Relaxed structures: I4/mmm In(001) on Fm-3m LaBi(100)

2 cells of In(001) on 1 of LaBi(100), with [1-10] along [011]; the film is strained by +0.2% and +0.2% in the plane and −0.2% along its normal. The learned potential PET-MAD placed the film on the substrate, for up to three pairs of terminations. DFT then relaxed up to 6 Å on each side of the interface, with the rest of the substrate held and the rest of the film rigid, and the same atoms of each slab alone.

The interface (Bi4In10La4), relaxed in r2SCAN+rVV10:
18
Lattice="4.6882 0 0 0 4.6882 0 0 0 35.84" pbc="T T F"
Bi 4.684 0.016 6.968
La 2.341 2.364 7.102
La 4.686 0.012 10.256
Bi 2.337 2.354 10.313
Bi 4.687 0.014 13.59
La 2.344 2.36 13.578
Bi 2.349 2.366 16.835
La 0.004 0.021 16.919
In 2.362 0.035 19.58
In 0.014 2.383 19.58
In 0.029 0.051 21.82
In 2.372 2.393 21.93
In 2.366 0.049 24.248
In 0.022 2.393 24.248
In 0.023 0.044 26.599
In 2.367 2.388 26.599
In 2.368 0.048 28.951
In 0.024 2.392 28.951

The strained slab of I4/mmm In(001) alone (In10), relaxed in r2SCAN+rVV10:
10
Lattice="4.6882 0 0 0 4.6882 0 0 0 22.4" pbc="T T F"
In 4.679 2.424 6.445
In 2.332 0.081 6.456
In 4.685 0.082 8.839
In 2.344 2.426 8.839
In 2.371 0.064 11.195
In 0.027 2.409 11.195
In 0.028 0.059 13.546
In 2.372 2.403 13.546
In 2.372 0.063 15.898
In 0.028 2.407 15.898
